Relaxed point defects in In2Ge2O7 (Fd-3m)

Each is one defect in a periodic cell, named by the atoms that it adds and removes. Nearby atoms may have rearranged, and its site needn't be the most stable one. Unless it was free, the lattice is the bulk crystal's, which may come from another functional.

O in place of one In atom (Ge16In15O57, charge -2, atomic moments summing to 0.9 μB), loosely relaxed in r2SCAN+rVV10:
88
Lattice="0 9.7159 0 -9.7159 0 0 0 0 9.7159" pbc="T T T"
Ge -2.465 2.514 0.008
Ge -7.207 7.257 0.008
O -0.457 9.268 0.59
O -1.362 3.854 0.744
O -5.87 8.362 0.745
O -3.633 6.09 1.135
O -0.745 6.305 1.068
O -3.42 8.977 1.073
O -3.793 3.254 1.163
O -6.468 5.93 1.165
O -5.571 1.078 1.269
O -8.446 1.277 1.334
O -8.646 4.153 1.268
O -1.833 1.535 1.445
O -8.189 7.889 1.443
O -6.226 3.498 1.647
O -0.966 8.758 1.761
Ge -2.477 0.127 2.433
Ge -4.939 2.398 2.422
In -0.036 2.406 2.412
Ge -7.326 4.785 2.423
In -2.469 4.874 2.411
Ge -9.598 7.246 2.43
In -4.847 7.256 2.41
In -7.316 9.686 2.411
O -3.739 1.192 3.275
O -8.536 5.982 3.274
O -1.262 6.557 3.496
O -3.17 8.467 3.504
O -4.136 3.627 3.6
O -1.246 3.656 3.631
O -6.101 5.589 3.604
O -6.066 8.479 3.631
O -1.274 0.785 3.723
O -6.125 1.632 3.661
O -8.092 3.597 3.66
O -8.938 8.449 3.721
O -3.67 6.056 4.013
O -8.542 1.18 4.165
Ge -4.888 4.837 4.819
Ge -2.429 7.294 4.789
Ge -7.319 2.404 4.876
In -2.438 2.422 4.868
In -0.021 4.839 4.887
In -7.3 7.287 4.866
In -4.881 9.702 4.888
Ge -0.03 9.691 4.9
O -6.093 3.632 5.622
O -1.239 8.477 5.591
O -1.695 5.996 5.912
O -3.721 8.03 5.918
O -3.664 4.068 6.02
O -5.654 6.061 6.022
O -6.495 1.204 6.088
O -3.629 1.2 6.107
O -0.768 1.192 6.133
O -8.521 3.228 6.088
O -8.523 6.095 6.105
O -8.527 8.954 6.131
O -1.23 3.619 6.48
O -6.1 8.494 6.481
Ge -2.429 4.861 7.208
Ge -4.859 7.294 7.209
Ge -7.295 0 7.336
In -4.882 2.407 7.293
Ge -0.008 2.425 7.336
In -7.315 4.841 7.292
In -2.324 0.153 7.408
In -9.569 7.401 7.408
O -3.611 6.109 7.936
O -8.423 1.299 7.996
O -1.18 5.627 8.389
O -1.319 8.404 8.359
O -4.095 8.54 8.394
O -6.052 0.744 8.531
O -1.286 1.805 8.505
O -6.135 3.588 8.499
O -8.979 3.669 8.53
O -3.267 3.706 8.467
O -6.014 6.456 8.469
O -7.915 8.435 8.503
O -3.658 1.268 8.957
O -8.453 6.063 8.955
In -2.482 7.238 9.525
In -7.404 2.32 9.657
In -4.904 4.818 9.699
Ge -0.032 4.929 9.696
Ge -4.794 9.691 9.699

Ge in place of one O atom (Ge17In16O55, charge +2), loosely relaxed in r2SCAN+rVV10:
88
Lattice="0 9.7159 0 -9.7159 0 0 0 0 9.7159" pbc="T T T"
Ge -2.352 2.525 0.001
In -7.604 2.704 0.023
Ge -0.062 5.045 0.03
In -0.022 0.08 0.065
Ge -7.26 7.231 0.066
Ge -6.289 0.284 0.338
O -5.812 8.195 0.734
O -3.93 2.939 0.945
O -1.404 3.89 0.857
O -6.557 5.846 1.093
O -3.127 8.695 1.127
O -3.685 5.968 1.178
O -0.812 6.31 1.214
O -8.657 1.352 1.337
O -8.665 4.196 1.257
O -1.761 1.367 1.358
O -8.273 8.022 1.445
O -6.22 3.439 1.625
O -0.798 8.868 1.946
Ge -4.865 2.438 2.441
Ge -7.321 4.811 2.426
In -4.827 7.232 2.423
Ge -2.339 0.006 2.513
In -0.166 2.492 2.483
In -2.354 5.027 2.485
Ge -9.638 7.357 2.522
In -7.602 0.033 2.701
O -3.919 0.949 2.934
O -8.476 6.061 3.249
O -6.199 1.622 3.479
O -6.019 5.542 3.544
O -8.106 3.625 3.63
O -4.017 3.57 3.564
O -3.178 8.444 3.595
O -6.093 8.457 3.588
O -1.248 3.729 3.724
O -1.178 6.559 3.672
O -1.393 0.865 3.881
O -8.901 8.462 3.936
O -3.623 6.018 4.05
O -8.65 1.253 4.202
Ge -7.317 2.431 4.823
Ge -4.84 4.793 4.786
In -7.218 7.212 4.848
Ge -2.463 7.262 4.841
In -4.898 9.699 4.757
In -9.667 4.881 4.878
Ge -0.054 0.033 5.044
In -2.357 2.49 5.02
O -6.025 3.565 5.543
O -1.28 8.491 5.648
O -6.55 1.122 5.892
O -3.687 1.186 5.963
O -3.626 4.056 6.012
O -5.631 6.011 5.991
O -3.746 8.014 5.982
O -8.477 3.251 6.069
O -8.499 6.104 6.097
O -1.697 6.083 6.077
O -0.811 1.219 6.303
O -8.679 9 6.397
O -6.183 8.426 6.494
O -1.182 3.677 6.554
In -2.443 9.568 7.116
In -4.842 2.415 7.231
In -7.221 4.859 7.211
Ge -4.925 7.254 7.243
Ge -7.261 0.068 7.254
Ge -2.467 4.848 7.253
In -0.069 7.276 7.272
Ge -9.647 2.527 7.357
O -8.298 1.434 8.045
O -3.747 5.997 8.002
O -5.842 0.753 8.25
O -3.191 3.611 8.441
O -6.188 6.491 8.407
O -3.936 8.429 8.414
O -6.101 3.591 8.454
O -8.909 3.935 8.462
O -1.284 5.652 8.484
O -1.152 8.551 8.543
O -3.15 1.146 8.68
O -0.822 1.952 8.855
O -7.724 8.89 8.905
O -8.681 6.391 8.992
In -2.445 7.122 9.557
Ge -4.084 0.006 9.714
In -4.893 4.76 9.686

Ge in place of one O atom (Ge17In16O55, charge +4), loosely relaxed in r2SCAN+rVV10:
88
Lattice="0 9.7159 0 -9.7159 0 0 0 0 9.7159" pbc="T T T"
Ge -2.42 2.422 0.011
O -6.002 8.5 0.641
O -1.211 3.641 0.773
O -8.499 1.245 1.188
O -1.653 1.208 1.23
O -3.658 3.201 1.23
O -8.502 4.098 1.201
O -6.484 6.068 1.23
O -3.594 6.065 1.19
O -0.748 6.05 1.202
O -8.476 8.038 1.253
O -3.776 9.068 1.283
O -6.11 3.563 1.6
O -1.233 8.465 1.612
Ge -5.192 0.277 2.126
In -0.006 2.489 2.398
Ge -7.316 4.849 2.42
In -2.335 4.883 2.412
Ge -0.027 7.232 2.42
In -4.858 7.039 2.522
Ge -2.32 9.689 2.452
Ge -4.822 2.728 2.559
In -7.753 9.601 2.558
O -3.793 1.122 3.077
O -8.467 6.098 3.213
O -5.963 8.666 3.468
O -6.022 1.775 3.638
O -8.067 3.631 3.63
O -6.054 5.561 3.637
O -1.229 6.485 3.627
O -3.169 8.501 3.616
O -1.247 0.813 3.688
O -1.193 3.648 3.662
O -3.945 3.696 3.734
O -9.06 8.446 3.703
O -8.493 1.183 4.112
O -3.662 6.089 4.114
Ge -0.035 0.008 4.916
Ge -7.28 2.448 4.871
In -9.701 4.859 4.873
Ge -4.838 4.871 4.924
In -7.294 7.27 4.874
Ge -2.416 7.284 4.854
In -2.332 2.491 4.982
In -4.87 9.63 5.095
O -6.05 3.643 5.638
O -1.239 8.518 5.658
O -5.672 6.099 6.039
O -3.675 8.027 6.03
O -6.494 1.195 6.073
O -3.6 1.235 6.078
O -0.753 1.227 6.1
O -8.488 3.195 6.075
O -3.639 4.099 6.119
O -8.499 6.065 6.081
O -1.651 6.076 6.07
O -8.478 8.931 6.052
O -1.197 3.65 6.529
O -6.063 8.502 6.573
Ge -7.32 0.008 7.294
In -2.336 0.018 7.258
Ge -9.706 2.444 7.292
In -4.826 2.491 7.272
In -7.288 4.86 7.286
Ge -2.404 4.855 7.293
Ge -4.838 7.22 7.262
In -9.701 7.274 7.287
O -8.501 1.23 8.049
O -3.639 6.032 8.043
O -3.939 8.42 8.423
O -1.211 1.657 8.51
O -3.177 3.63 8.522
O -8.95 3.654 8.493
O -6.076 3.65 8.495
O -1.195 5.621 8.495
O -6.049 6.508 8.494
O -8.065 8.516 8.517
O -1.192 8.487 8.497
O -6.109 0.829 8.572
O -3.659 1.209 8.939
O -8.484 6.073 8.952
Ge -4.815 9.588 9.399
In -7.411 2.512 9.635
In -0.002 0.031 9.658
Ge -9.704 4.857 9.701
In -4.826 4.876 9.653
In -2.329 7.168 9.655
Ge -7.274 7.275 9.696

Ge in place of one O atom (Ge17In16O55, charge +6), loosely relaxed in r2SCAN+rVV10:
88
Lattice="0 9.7159 0 -9.7159 0 0 0 0 9.7159" pbc="T T T"
Ge -2.348 2.406 0.026
Ge -7.366 7.271 0.014
O -1.154 3.625 0.796
O -6.166 9.42 0.849
O -8.553 1.314 1.112
O -1.634 1.184 1.248
O -3.608 3.184 1.191
O -8.413 4.168 1.182
O -0.733 6.042 1.209
O -3.584 6.058 1.247
O -8.575 8.094 1.209
O -3.816 9.083 1.264
O -6.56 6.433 1.457
O -5.942 3.931 1.599
O -1.312 8.416 1.65
Ge -5.113 0.096 2.316
In -9.685 2.529 2.391
Ge -4.804 2.791 2.448
In -2.304 4.861 2.411
Ge -0.073 7.234 2.439
Ge -7.298 4.949 2.455
In -7.83 9.652 2.494
Ge -2.331 9.686 2.456
O -6.167 1.565 2.688
In -4.808 6.949 2.668
O -3.824 1.151 3.057
O -8.56 6.055 3.263
O -5.99 8.67 3.47
O -7.946 3.578 3.57
O -1.293 6.493 3.628
O -3.27 8.491 3.642
O -1.319 0.778 3.73
O -1.177 3.634 3.674
O -3.987 3.663 3.729
O -9.061 8.45 3.695
O -6.128 5.633 3.812
O -8.58 1.221 4.049
O -3.68 6.027 4.215
Ge -7.371 2.416 4.878
In -0.034 4.879 4.896
Ge -2.439 7.249 4.891
In -7.361 7.267 4.876
Ge -0.077 9.705 4.909
In -2.334 2.458 4.976
Ge -4.861 4.798 4.992
In -4.81 9.479 5.188
O -5.94 3.382 5.525
O -1.299 8.517 5.649
O -6.565 0.969 5.703
O -3.589 1.181 6.088
O -0.737 1.22 6.102
O -8.461 3.22 6.081
O -3.598 4.05 6.13
O -8.512 6.043 6.101
O -1.636 6.059 6.086
O -3.69 7.921 6.099
O -8.565 8.883 6.088
O -5.677 5.852 6.294
O -1.169 3.637 6.527
O -6.13 8.335 6.507
Ge -7.302 9.691 7.193
In -2.305 0.018 7.281
Ge -9.691 2.431 7.286
In -4.735 2.509 7.284
In -7.339 4.818 7.322
Ge -2.368 4.837 7.311
Ge -4.859 7.155 7.341
In -0.03 7.251 7.268
O -8.416 1.248 7.974
O -3.596 6.022 8.095
O -5.948 0.831 8.211
O -1.161 1.631 8.519
O -8.952 3.649 8.495
O -6.051 3.648 8.501
O -3.109 3.619 8.533
O -1.164 5.62 8.507
O -3.977 8.432 8.458
O -1.177 8.472 8.509
O -7.954 8.572 8.562
O -5.929 6.636 8.767
O -8.451 6.061 8.926
O -3.621 1.253 8.97
Ge -4.806 9.694 9.344
In -9.686 0.037 9.615
In -7.424 2.542 9.604
In -4.738 4.869 9.639
Ge -9.685 4.861 9.713
In -2.33 7.169 9.688

Ge in place of one O atom (Ge17In16O55, charge -2), loosely relaxed in r2SCAN+rVV10:
88
Lattice="0 9.7159 0 -9.7159 0 0 0 0 9.7159" pbc="T T T"
Ge -2.469 2.42 0.008
In -4.884 4.832 0.017
Ge -7.296 7.247 0.008
In -7.357 2.358 0.071
In -2.393 7.323 0.088
O -1.253 3.677 0.731
O -6.039 8.463 0.731
O -5.38 1.208 1.219
O -1.943 1.215 1.218
O -3.661 3.282 1.221
O -8.507 4.335 1.219
O -6.434 6.055 1.221
O -3.652 6.063 1.2
O -0.843 6.05 1.228
O -8.501 7.773 1.218
O -3.666 8.873 1.228
Ge -8.852 0.867 1.567
O -6.078 3.638 1.718
O -1.293 8.424 1.731
In -6.851 0.044 2.382
In -9.671 2.863 2.38
In -2.472 4.886 2.449
In -4.829 7.244 2.45
Ge -0.011 7.274 2.441
Ge -2.443 9.705 2.441
Ge -4.816 2.462 2.459
Ge -7.253 4.9 2.459
O -3.667 1.202 3.272
O -8.514 6.049 3.272
O -1.294 0.698 3.725
O -6.04 1.697 3.68
O -8.019 3.676 3.68
O -4.069 3.659 3.671
O -1.271 3.713 3.699
O -6.057 5.647 3.671
O -1.234 6.482 3.661
O -9.017 8.423 3.724
O -6.003 8.444 3.7
O -3.234 8.482 3.662
O -3.651 6.064 4.112
O -8.504 1.213 4.374
In -2.394 2.343 4.822
In -7.373 7.322 4.823
Ge -7.296 2.42 4.898
Ge -4.865 4.851 4.893
In -0.021 4.887 4.899
Ge -2.43 7.285 4.859
In -4.829 9.695 4.899
Ge -0.012 9.705 4.875
O -6.08 3.636 5.654
O -1.234 8.482 5.665
O -6.433 1.205 6.089
O -3.652 1.228 6.081
O -0.843 1.201 6.098
O -8.511 3.282 6.089
O -3.668 4.075 6.095
O -5.641 6.048 6.095
O -8.488 6.064 6.081
O -1.684 6.064 6.08
O -3.651 8.032 6.081
O -8.515 8.873 6.098
O -1.245 3.657 6.497
O -6.058 8.471 6.497
Ge -0.032 2.463 7.245
Ge -7.252 9.684 7.245
In -4.883 2.409 7.312
In -7.306 4.833 7.312
Ge -2.466 4.85 7.292
Ge -4.865 7.25 7.292
In -0.021 7.244 7.258
In -2.472 9.695 7.258
O -8.505 1.211 7.811
O -3.672 6.044 8.066
O -1.27 8.445 8.433
O -6.074 0.709 8.504
O -1.25 1.697 8.47
O -9.007 3.642 8.504
O -6.115 3.601 8.542
O -3.227 3.633 8.506
O -1.248 5.648 8.487
O -6.083 6.49 8.506
O -8.019 8.466 8.47
O -4.067 8.468 8.487
O -3.657 1.203 8.863
O -8.513 6.059 8.863
In -9.669 0.046 9.284
Ge -0.033 4.901 9.681
Ge -4.815 9.683 9.681

Ge in place of one O atom (Ge17In16O55, charge +3, atomic moments summing to 0.8 μB), loosely relaxed in r2SCAN+rVV10:
88
Lattice="0 9.7159 0 -9.7159 0 0 0 0 9.7159" pbc="T T T"
Ge -2.363 2.513 0.012
In -7.605 2.768 0.027
Ge -0.072 5.05 0.031
In -0.101 0.115 0.096
Ge -7.252 7.212 0.066
Ge -6.495 0.256 0.3
O -5.765 8.261 0.684
O -3.942 2.922 0.941
O -1.402 3.885 0.85
O -6.521 5.883 1.115
O -3.185 8.75 1.099
O -3.675 5.981 1.178
O -0.804 6.309 1.218
O -8.62 1.34 1.33
O -8.659 4.22 1.261
O -1.726 1.374 1.366
O -8.229 8.038 1.464
O -6.222 3.452 1.625
O -0.83 8.837 1.92
Ge -4.872 2.441 2.443
Ge -7.313 4.823 2.437
In -4.826 7.22 2.435
Ge -2.354 0.016 2.502
In -0.133 2.498 2.49
In -2.342 5.026 2.486
Ge -9.63 7.358 2.522
In -7.605 0.036 2.769
O -3.94 0.939 2.909
O -8.463 6.073 3.253
O -6.207 1.62 3.484
O -6.009 5.539 3.549
O -8.102 3.628 3.631
O -4.011 3.561 3.562
O -3.173 8.434 3.571
O -6.089 8.454 3.59
O -1.238 3.726 3.721
O -1.166 6.558 3.675
O -1.396 0.856 3.877
O -8.916 8.468 3.94
O -3.613 6.011 4.043
O -8.65 1.26 4.226
Ge -7.31 2.441 4.833
Ge -4.826 4.787 4.781
In -7.218 7.203 4.848
Ge -2.459 7.26 4.834
In -4.867 9.686 4.753
In -9.676 4.889 4.884
Ge -0.068 0.034 5.05
In -2.344 2.492 5.02
O -6.015 3.567 5.541
O -1.287 8.492 5.655
O -6.516 1.139 5.92
O -3.675 1.184 5.975
O -3.617 4.051 6.008
O -5.634 6.001 5.984
O -3.756 8.009 5.958
O -8.464 3.254 6.078
O -8.499 6.107 6.102
O -1.7 6.085 6.078
O -0.804 1.223 6.305
O -8.681 9.006 6.409
O -6.188 8.42 6.5
O -1.169 3.681 6.553
In -2.43 9.582 7.122
Ge -7.254 0.069 7.231
In -4.831 2.435 7.219
In -7.217 4.853 7.197
Ge -4.923 7.226 7.217
Ge -2.462 4.843 7.253
In -0.084 7.27 7.267
Ge -9.636 2.529 7.357
O -3.756 5.971 8
O -8.253 1.453 8.056
O -5.784 0.697 8.305
O -3.181 3.585 8.432
O -6.194 6.496 8.403
O -3.921 8.384 8.369
O -6.093 3.591 8.451
O -8.919 3.942 8.466
O -1.289 5.66 8.487
O -1.155 8.552 8.545
O -3.198 1.116 8.737
O -0.847 1.931 8.828
O -7.725 8.924 8.935
O -8.686 6.407 9.002
In -2.43 7.13 9.576
Ge -4.19 9.635 9.624
In -4.865 4.757 9.676

Ge in place of one O atom (Ge17In16O55, charge +5, atomic moments summing to 0.8 μB), loosely relaxed in r2SCAN+rVV10:
88
Lattice="0 9.7159 0 -9.7159 0 0 0 0 9.7159" pbc="T T T"
Ge -2.344 2.411 0.022
Ge -7.359 7.28 0.017
O -1.147 3.624 0.79
O -6.176 9.374 0.847
O -8.55 1.306 1.12
O -1.637 1.186 1.246
O -3.596 3.196 1.193
O -8.414 4.165 1.182
O -0.737 6.04 1.205
O -3.586 6.061 1.245
O -8.583 8.087 1.209
O -3.813 9.087 1.263
O -6.562 6.422 1.452
O -5.945 3.921 1.591
O -1.315 8.416 1.646
Ge -5.126 0.095 2.316
In -9.684 2.524 2.389
Ge -4.805 2.782 2.439
In -2.31 4.858 2.407
Ge -0.077 7.231 2.437
Ge -7.298 4.944 2.451
In -7.837 9.64 2.505
Ge -2.335 9.687 2.455
O -6.178 1.565 2.73
In -4.813 6.952 2.667
O -3.821 1.151 3.052
O -8.561 6.054 3.258
O -5.998 8.66 3.48
O -7.955 3.579 3.571
O -1.295 6.487 3.626
O -3.259 8.488 3.644
O -1.323 0.781 3.73
O -1.177 3.634 3.67
O -3.991 3.656 3.727
O -9.085 8.446 3.699
O -6.125 5.614 3.804
O -8.588 1.222 4.056
O -3.678 6.025 4.215
Ge -7.367 2.414 4.871
In -0.028 4.876 4.891
In -7.353 7.268 4.876
Ge -2.438 7.251 4.888
Ge -0.083 9.707 4.912
In -2.339 2.457 4.97
Ge -4.86 4.796 4.987
In -4.815 9.481 5.184
O -5.945 3.389 5.533
O -6.567 0.975 5.714
O -1.301 8.518 5.655
O -3.592 1.184 6.085
O -0.741 1.224 6.105
O -8.46 3.218 6.076
O -3.594 4.054 6.126
O -8.511 6.042 6.102
O -1.632 6.061 6.084
O -3.688 7.923 6.1
O -8.566 8.888 6.089
O -5.67 5.862 6.285
O -1.166 3.64 6.526
O -6.127 8.344 6.526
Ge -7.303 9.695 7.197
In -2.311 0.022 7.283
Ge -9.686 2.434 7.286
In -4.736 2.51 7.281
In -7.333 4.818 7.319
Ge -2.364 4.84 7.308
Ge -4.858 7.163 7.343
In -0.021 7.256 7.273
O -8.418 1.248 7.977
O -3.591 6.027 8.091
O -5.952 0.84 8.221
O -1.155 1.636 8.52
O -8.942 3.65 8.494
O -3.105 3.624 8.531
O -6.041 3.66 8.49
O -1.159 5.622 8.504
O -3.979 8.437 8.462
O -1.177 8.476 8.509
O -7.963 8.57 8.56
O -5.93 6.631 8.762
O -8.447 6.066 8.929
O -3.611 1.253 8.959
Ge -4.807 9.704 9.352
In -9.686 0.039 9.62
In -7.4 2.534 9.612
In -4.739 4.873 9.638
Ge -9.68 4.86 9.71
In -2.335 7.176 9.687

Ge in place of one O atom (Ge17In16O55, charge -1, atomic moments summing to 0.8 μB), loosely relaxed in r2SCAN+rVV10:
88
Lattice="0 9.7159 0 -9.7159 0 0 0 0 9.7159" pbc="T T T"
Ge -2.427 2.404 0.012
In -4.87 4.841 0.027
Ge -7.309 7.284 0.007
In -2.409 7.305 0.025
In -7.391 2.321 0.098
O -1.159 3.589 0.735
O -6.132 8.56 0.728
O -5.374 1.231 1.226
O -1.944 1.15 1.243
O -3.595 3.263 1.244
O -8.483 4.353 1.23
O -0.868 6.019 1.235
O -6.445 6.123 1.242
O -3.64 6.073 1.235
O -8.559 7.783 1.228
O -3.708 8.844 1.237
O -6.017 3.703 1.697
O -1.276 8.452 1.828
Ge -9.618 0.181 1.947
In -7.058 0.272 2.303
In -9.426 2.687 2.314
In -2.433 4.828 2.44
In -4.89 7.279 2.439
Ge -4.806 2.496 2.453
Ge -7.217 4.922 2.455
Ge -0.019 7.137 2.462
Ge -2.606 9.689 2.473
O -3.672 1.23 3.313
O -8.48 6.065 3.309
O -1.229 0.618 3.608
O -6.06 1.743 3.632
O -1.163 3.626 3.626
O -7.971 3.677 3.644
O -9.09 8.519 3.587
O -6.097 8.556 3.618
O -4.048 3.67 3.683
O -6.038 5.673 3.683
O -1.227 6.444 3.697
O -3.288 8.477 3.702
O -3.637 6.066 4.139
O -8.499 1.222 4.338
In -2.404 2.42 4.837
In -7.292 7.312 4.835
Ge -7.275 2.443 4.891
Ge -4.844 4.867 4.908
In -0.005 4.859 4.891
Ge -2.44 7.271 4.899
In -4.864 9.711 4.89
Ge -0.009 9.708 4.917
O -6.066 3.647 5.659
O -1.22 8.488 5.661
O -6.413 1.202 6.036
O -0.862 1.24 6.028
O -8.513 3.301 6.043
O -8.47 8.852 6.019
O -3.639 1.227 6.08
O -3.655 4.083 6.111
O -8.482 6.076 6.078
O -5.626 6.057 6.11
O -1.674 6.081 6.12
O -3.626 8.036 6.123
O -1.241 3.68 6.479
O -6.028 8.472 6.473
Ge -0.03 2.491 7.202
Ge -7.219 9.683 7.193
In -4.865 2.419 7.326
In -7.293 4.846 7.326
Ge -2.457 4.857 7.311
In -0.011 7.249 7.286
Ge -4.853 7.255 7.31
In -2.461 9.703 7.291
O -8.497 1.213 7.673
O -3.659 6.052 8.094
O -1.231 1.702 8.434
O -8.006 8.476 8.42
O -6.063 0.733 8.462
O -8.981 3.647 8.471
O -3.201 3.632 8.526
O -1.242 5.63 8.514
O -6.079 6.511 8.524
O -4.083 8.471 8.515
O -1.216 8.493 8.473
O -6.107 3.605 8.556
O -3.637 1.196 8.893
O -8.516 6.074 8.888
In -9.475 0.213 9.262
Ge -0.016 4.871 9.68
Ge -4.848 9.699 9.679

Ge in place of one In atom (Ge17In15O56, charge +1), loosely relaxed in r2SCAN+rVV10:
88
Lattice="0 9.7159 0 -9.7159 0 0 0 0 9.7159" pbc="T T T"
Ge -4.907 0.017 0.021
Ge -9.701 4.811 0.02
Ge -0.285 9.434 0.54
O -1.128 3.501 0.78
O -6.222 8.594 0.779
O -8.736 0.983 1.085
O -1.653 0.967 1.059
O -8.756 8.064 1.052
O -5.721 1.305 1.173
O -8.417 3.998 1.177
O -3.671 6.048 1.244
O -3.531 3.12 1.262
O -0.783 5.954 1.309
O -6.6 6.19 1.264
O -3.77 8.939 1.317
O -5.931 3.79 1.664
O -1.306 8.416 1.74
In -7.248 0.082 2.438
In -9.641 2.469 2.435
Ge -4.848 2.476 2.419
Ge -7.245 4.873 2.42
In -2.455 4.828 2.466
Ge -0.014 7.199 2.485
In -4.894 7.265 2.464
Ge -2.522 9.706 2.489
O -3.661 1.237 3.208
O -8.482 6.063 3.206
O -1.202 0.774 3.56
O -6.07 1.708 3.602
O -8.015 3.657 3.609
O -8.947 8.524 3.551
O -4.058 3.666 3.666
O -1.183 3.652 3.652
O -6.056 5.662 3.668
O -1.194 6.527 3.738
O -6.066 8.538 3.653
O -3.191 8.528 3.745
O -8.483 1.24 4.006
O -3.621 6.102 4.142
Ge -9.7 0.017 4.804
Ge -7.261 2.46 4.838
In -4.841 0 4.909
In -2.416 2.462 4.877
Ge -4.837 4.882 4.886
In 0.001 4.873 4.907
In -7.253 7.301 4.877
Ge -2.411 7.306 4.945
O -6.057 3.663 5.627
O -1.169 8.539 5.709
O -6.482 1.217 6.016
O -0.741 1.271 5.969
O -8.501 3.234 6.019
O -8.438 8.976 5.96
O -3.61 1.23 6.092
O -3.633 4.104 6.103
O -8.488 6.106 6.09
O -5.613 6.087 6.104
O -1.634 6.123 6.166
O -3.587 8.084 6.174
O -1.201 3.687 6.51
O -6.024 8.518 6.511
Ge -7.284 0.007 7.236
Ge -9.71 2.43 7.239
In -2.357 0.06 7.349
In -4.857 2.437 7.282
In -7.28 4.863 7.282
Ge -2.419 4.864 7.316
Ge -4.85 7.298 7.32
In -9.658 7.357 7.348
O -8.452 1.263 7.935
O -3.65 6.065 8.081
O -1.269 1.688 8.383
O -8.028 8.445 8.376
O -6.063 0.752 8.458
O -6.102 3.616 8.501
O -8.966 3.651 8.462
O -3.202 3.663 8.544
O -6.052 6.515 8.546
O -1.238 5.643 8.585
O -4.075 8.474 8.593
O -1.083 8.635 8.783
O -3.668 1.208 8.967
O -8.506 6.046 8.966
In -7.413 2.304 9.559
Ge -2.399 2.394 9.67
In -4.88 4.836 9.711
In -2.501 7.213 9.664
Ge -7.324 7.32 9.669

Ge in place of one In atom (Ge17In15O56, charge -1), relaxed in r2SCAN+rVV10:
88
Lattice="0 9.7159 0 -9.7159 0 0 0 0 9.7159" pbc="T T T"
Ge -2.436 2.437 0.001
In -4.876 4.843 0.014
Ge -0.009 4.864 0.012
Ge -7.282 7.282 0.003
Ge -4.854 9.708 0.009
Ge -0.072 9.695 0.094
O -1.232 3.658 0.784
O -6.055 8.483 0.78
O -5.61 1.196 1.229
O -3.661 3.211 1.215
O -8.52 4.109 1.23
O -6.503 6.053 1.214
O -3.648 6.067 1.22
O -0.782 6.081 1.224
O -3.633 8.936 1.218
O -1.706 1.249 1.25
O -8.461 1.265 1.294
O -8.454 8.003 1.265
O -6.091 3.625 1.663
O -1.224 8.492 1.712
Ge -2.434 0.004 2.443
Ge -4.867 2.424 2.434
In -0.004 2.434 2.439
Ge -7.291 4.852 2.435
In -2.427 4.857 2.435
Ge -9.709 7.283 2.443
In -4.859 7.286 2.434
In -7.296 9.701 2.421
O -3.652 1.214 3.224
O -8.503 6.062 3.231
O -4.091 3.645 3.645
O -6.07 5.625 3.644
O -6.075 8.501 3.647
O -1.216 0.776 3.656
O -6.076 1.659 3.651
O -8.054 3.64 3.651
O -1.216 3.648 3.654
O -1.215 6.51 3.656
O -8.945 8.5 3.662
O -3.211 8.501 3.653
O -8.501 1.216 4.123
O -3.643 6.071 4.093
In -4.86 0.003 4.87
Ge -0.001 0.005 4.871
Ge -7.286 2.43 4.869
In -2.425 2.428 4.87
Ge -4.86 4.857 4.863
In -0.004 4.867 4.877
In -7.292 7.295 4.871
Ge -2.429 7.289 4.87
O -6.071 3.645 5.638
O -1.218 8.509 5.625
O -6.489 1.213 6.072
O -3.637 1.214 6.087
O -0.772 1.223 6.076
O -8.504 3.231 6.07
O -3.643 4.086 6.073
O -8.505 6.087 6.094
O -5.633 6.072 6.072
O -1.659 6.079 6.082
O -3.644 8.057 6.078
O -8.502 8.949 6.08
O -1.213 3.655 6.508
O -6.066 8.503 6.502
Ge -7.285 0.003 7.295
In -2.406 0.02 7.312
Ge -9.712 2.434 7.294
In -4.862 2.42 7.301
In -7.297 4.857 7.302
Ge -2.431 4.861 7.29
In -9.688 7.324 7.329
Ge -4.86 7.286 7.288
O -8.44 1.278 7.995
O -3.644 6.074 8.054
O -6.064 0.763 8.512
O -1.255 1.72 8.469
O -6.089 3.628 8.509
O -8.955 3.655 8.512
O -3.226 3.653 8.506
O -1.222 5.614 8.511
O -6.066 6.489 8.505
O -7.991 8.454 8.463
O -4.107 8.499 8.505
O -1.271 8.458 8.484
O -3.647 1.213 8.954
O -8.506 6.071 8.958
In -7.325 2.391 9.693
In -2.439 7.278 9.714
